Relaxed crystal structures

TiTaC2 (P4/mmm), relaxed in r2SCAN:
{"group": "P4/mmm", "cell": {"a": 3.115, "c": 4.391}, "sites": [["Ti", "1a", 0, 0, 0], ["Ta", "1d", 0.5, 0.5, 0.5], ["C", "1c", 0.5, 0.5, 0], ["C", "1b", 0, 0, 0.5]]}

TiTaC2 (P42/mmc), relaxed in r2SCAN:
{"group": "P4_2/mmc", "cell": {"a": 4.397, "c": 8.813}, "sites": [["Ti", "2c", 0, 0.5, 0], ["Ta", "2d", 0, 0.5, 0.5], ["Ti", "2e", 0, 0, 0.25], ["Ta", "2f", 0.5, 0.5, 0.25], ["C", "2a", 0, 0, 0], ["C", "2b", 0.5, 0.5, 0], ["C", "4i", 0, 0.5, 0.2482]]}

TiTaC2 (P63/mmc), relaxed in r2SCAN:
{"group": "P6_3/mmc", "cell": {"a": 3.087, "c": 10.294}, "sites": [["Ti", "2a", 0, 0, 0], ["Ta", "2d", "2/3", "1/3", 0.25], ["C", "4f", "1/3", "2/3", 0.1204]]}
